Relaxed structures from a DFT study of the reaction Cl* + H* → HCl (ligand's removal by adsorbed hydrogen; following HCl → Cl* + H*) on bare W(110)

They can include metastable forms and reference structures, such as a clean host or a free molecule. Learned potentials proposed many of the starting structures, and made any amorphous part.

A slab (ClHW64), relaxed in r2SCAN+rVV10 with the first 32 atoms held:
66
Lattice="10.9511 0 0 -3.6504 10.3248 0 0 0 22.5" pbc="T T F"
W 0.913 1.291 6
W 3.65 1.291 6
W 6.388 1.291 6
W 9.126 1.291 6
W 0 3.872 6
W 2.738 3.872 6
W 5.475 3.872 6
W 8.213 3.872 6
W -0.913 6.453 6
W 1.825 6.453 6
W 4.563 6.453 6
W 7.301 6.453 6
W -1.825 9.034 6
W 0.913 9.034 6
W 3.65 9.034 6
W 6.388 9.034 6
W 0 0 8.235
W 2.738 0 8.235
W 5.476 0 8.235
W 8.213 0 8.235
W -0.913 2.581 8.235
W 1.825 2.581 8.235
W 4.563 2.581 8.235
W 7.301 2.581 8.235
W -1.825 5.162 8.235
W 0.913 5.162 8.235
W 3.65 5.162 8.235
W 6.388 5.162 8.235
W -2.738 7.744 8.235
W 0 7.744 8.235
W 2.738 7.744 8.235
W 5.475 7.744 8.235
W 0.913 1.291 10.481
W 3.653 1.289 10.48
W 6.389 1.288 10.476
W 9.126 1.287 10.469
W 0 3.873 10.474
W 2.736 3.874 10.481
W 5.477 3.86 10.474
W 8.212 3.871 10.481
W -0.914 6.457 10.48
W 1.826 6.457 10.47
W 4.568 6.452 10.491
W 7.302 6.452 10.494
W -1.814 9.037 10.47
W 0.915 9.034 10.476
W 3.652 9.032 10.474
W 6.393 9.028 10.489
W 0.006 0.011 12.63
W 2.747 0 12.634
W 5.486 0.005 12.636
W -0.906 2.574 12.645
W 1.828 2.58 12.641
W 7.33 2.577 12.637
W -1.775 5.119 12.641
W 0.92 5.163 12.643
W 3.619 5.168 12.635
W -0.01 7.734 12.638
W 2.738 7.734 12.643
W 4.577 10.323 12.641
W 4.575 2.573 12.655
W 6.425 5.127 12.694
W -2.708 7.731 12.671
W 5.417 7.786 12.667
H 4.91 4.27 13.736
Cl 6.731 6.884 14.568

A slab (ClHW64), relaxed in r2SCAN+rVV10 with the first 32 atoms held:
66
Lattice="10.9511 0 0 -3.6504 10.3248 0 0 0 22.5" pbc="T T F"
W 0.913 1.291 6
W 3.65 1.291 6
W 6.388 1.291 6
W 9.126 1.291 6
W 0 3.872 6
W 2.738 3.872 6
W 5.475 3.872 6
W 8.213 3.872 6
W -0.913 6.453 6
W 1.825 6.453 6
W 4.563 6.453 6
W 7.301 6.453 6
W -1.825 9.034 6
W 0.913 9.034 6
W 3.65 9.034 6
W 6.388 9.034 6
W 0 0 8.235
W 2.738 0 8.235
W 5.476 0 8.235
W 8.213 0 8.235
W -0.913 2.581 8.235
W 1.825 2.581 8.235
W 4.563 2.581 8.235
W 7.301 2.581 8.235
W -1.825 5.162 8.235
W 0.913 5.162 8.235
W 3.65 5.162 8.235
W 6.388 5.162 8.235
W -2.738 7.744 8.235
W 0 7.744 8.235
W 2.738 7.744 8.235
W 5.475 7.744 8.235
W 0.902 1.287 10.471
W 3.646 1.297 10.495
W 6.385 1.291 10.477
W 9.124 1.29 10.476
W 0.001 3.869 10.479
W 2.738 3.872 10.494
W 5.468 3.877 10.485
W 8.211 3.87 10.471
W -0.912 6.452 10.475
W 1.83 6.453 10.479
W 4.564 6.464 10.467
W 7.302 6.453 10.481
W -1.828 9.035 10.477
W 0.916 9.037 10.472
W 3.651 9.035 10.475
W 6.387 9.035 10.48
W 0.001 0.01 12.638
W 8.208 0.003 12.636
W -0.91 2.592 12.641
W 7.301 2.585 12.637
W 0.86 5.204 12.641
W 6.395 5.16 12.627
W 9.118 5.163 12.644
W 0.005 7.746 12.637
W 2.73 7.737 12.637
W 5.47 7.739 12.635
W 8.207 7.757 12.639
W -0.932 10.31 12.647
W 1.832 10.313 12.649
W 1.771 2.601 12.672
W 4.613 2.569 12.693
W 3.636 5.182 12.671
H 4.204 0.857 13.746
Cl 3.275 3.497 14.577

A slab (ClHW64), relaxed in r2SCAN+rVV10 with the first 32 atoms held:
66
Lattice="10.9511 0 0 -3.6504 10.3248 0 0 0 22.5" pbc="T T F"
W 0.913 1.291 6
W 3.65 1.291 6
W 6.388 1.291 6
W 9.126 1.291 6
W 0 3.872 6
W 2.738 3.872 6
W 5.475 3.872 6
W 8.213 3.872 6
W -0.913 6.453 6
W 1.825 6.453 6
W 4.563 6.453 6
W 7.301 6.453 6
W -1.825 9.034 6
W 0.913 9.034 6
W 3.65 9.034 6
W 6.388 9.034 6
W 0 0 8.235
W 2.738 0 8.235
W 5.476 0 8.235
W 8.213 0 8.235
W -0.913 2.581 8.235
W 1.825 2.581 8.235
W 4.563 2.581 8.235
W 7.301 2.581 8.235
W -1.825 5.162 8.235
W 0.913 5.162 8.235
W 3.65 5.162 8.235
W 6.388 5.162 8.235
W -2.738 7.744 8.235
W 0 7.744 8.235
W 2.738 7.744 8.235
W 5.475 7.744 8.235
W 0.914 1.284 10.474
W 3.646 1.29 10.484
W 6.39 1.289 10.474
W 9.126 1.292 10.478
W 0.005 3.87 10.486
W 2.734 3.874 10.498
W 5.475 3.875 10.481
W 8.215 3.874 10.471
W 1.83 6.447 10.487
W -0.911 6.452 10.472
W 4.575 6.455 10.47
W 7.302 6.453 10.478
W -1.824 9.03 10.473
W 0.912 9.03 10.47
W 3.652 9.033 10.478
W 6.389 9.035 10.48
W -0.001 0.011 12.634
W 4.632 2.543 12.648
W 7.308 2.573 12.644
W 10.028 2.579 12.632
W 6.375 5.145 12.637
W 9.127 5.156 12.638
W 5.481 7.734 12.637
W -2.727 7.75 12.631
W 0.016 7.751 12.637
W 2.743 7.753 12.63
W 1.85 10.306 12.64
W 4.576 10.318 12.645
W 1.823 2.566 12.695
W 0.856 5.199 12.666
W 3.677 5.159 12.679
W -0.898 10.324 12.655
H 3.115 1.638 13.741
Cl 2.137 4.349 14.581

A slab (ClHW64), relaxed in r2SCAN+rVV10 with the first 32 atoms held:
66
Lattice="10.9511 0 0 -3.6504 10.3248 0 0 0 22.5" pbc="T T F"
W 0.913 1.291 6
W 3.65 1.291 6
W 6.388 1.291 6
W 9.126 1.291 6
W 0 3.872 6
W 2.738 3.872 6
W 5.476 3.872 6
W 8.213 3.872 6
W -0.913 6.453 6
W 1.825 6.453 6
W 4.563 6.453 6
W 7.301 6.453 6
W -1.825 9.034 6
W 0.913 9.034 6
W 3.65 9.034 6
W 6.388 9.034 6
W 0 0 8.235
W 2.738 0 8.235
W 5.476 0 8.235
W 8.213 0 8.235
W -0.913 2.581 8.235
W 1.825 2.581 8.235
W 4.563 2.581 8.235
W 7.301 2.581 8.235
W -1.825 5.162 8.235
W 0.913 5.162 8.235
W 3.65 5.162 8.235
W 6.388 5.162 8.235
W -2.738 7.744 8.235
W 0 7.744 8.235
W 2.738 7.744 8.235
W 5.476 7.744 8.235
W 0.912 1.292 10.475
W 3.649 1.293 10.481
W 6.389 1.279 10.475
W 9.124 1.289 10.481
W -0.001 3.875 10.48
W 2.739 3.876 10.47
W 5.48 3.871 10.49
W 8.215 3.871 10.494
W 7.306 6.447 10.488
W -0.902 6.456 10.47
W 1.827 6.453 10.477
W 4.564 6.451 10.474
W -1.824 9.034 10.481
W 0.915 9.032 10.48
W 3.652 9.031 10.476
W 6.388 9.03 10.47
W 2.741 -0.001 12.641
W -0.862 2.538 12.641
W 1.833 2.581 12.643
W 4.532 2.586 12.636
W 0.902 5.153 12.638
W 3.652 5.153 12.643
W 0.009 7.743 12.635
W 2.748 7.749 12.637
W 5.489 7.741 12.641
W -2.732 7.755 12.63
W -3.644 10.317 12.645
W 4.592 10.321 12.638
W 7.338 2.547 12.693
W -1.795 5.15 12.671
W 6.329 5.205 12.667
W 1.838 10.316 12.656
H 5.822 1.687 13.737
Cl 7.643 4.303 14.568

A slab (W64), relaxed in r2SCAN+rVV10 with the first 32 atoms held:
64
Lattice="10.9511 0 0 -3.6504 10.3248 0 0 0 22.5" pbc="T T F"
W 0.913 1.291 6
W 3.65 1.291 6
W 6.388 1.291 6
W 9.126 1.291 6
W 0 3.872 6
W 2.738 3.872 6
W 5.476 3.872 6
W 8.213 3.872 6
W -0.913 6.453 6
W 1.825 6.453 6
W 4.563 6.453 6
W 7.301 6.453 6
W -1.825 9.034 6
W 0.913 9.034 6
W 3.65 9.034 6
W 6.388 9.034 6
W 0 0 8.235
W 2.738 0 8.235
W 5.476 0 8.235
W 8.213 0 8.235
W -0.913 2.581 8.235
W 1.825 2.581 8.235
W 4.563 2.581 8.235
W 7.301 2.581 8.235
W -1.825 5.162 8.235
W 0.913 5.162 8.235
W 3.65 5.162 8.235
W 6.388 5.162 8.235
W -2.738 7.744 8.235
W 0 7.744 8.235
W 2.738 7.744 8.235
W 5.476 7.744 8.235
W 0.913 1.29 10.478
W 3.651 1.29 10.478
W 6.388 1.291 10.479
W 9.126 1.29 10.478
W 0 3.871 10.478
W 2.738 3.871 10.478
W 5.475 3.871 10.478
W 8.214 3.872 10.479
W -0.912 6.453 10.478
W 1.825 6.453 10.478
W 4.563 6.453 10.479
W 7.301 6.453 10.478
W -1.825 9.034 10.478
W 0.913 9.034 10.478
W 3.65 9.034 10.478
W 6.388 9.034 10.478
W 0 0 12.641
W 2.738 0 12.642
W 5.476 0 12.641
W 8.213 0 12.641
W -0.912 2.581 12.64
W 1.826 2.581 12.641
W 4.563 2.581 12.641
W 7.301 2.581 12.641
W -1.825 5.162 12.641
W 0.913 5.163 12.641
W 3.651 5.163 12.642
W 6.388 5.162 12.642
W -2.738 7.743 12.64
W 0 7.744 12.641
W 2.738 7.744 12.641
W 5.475 7.742 12.642
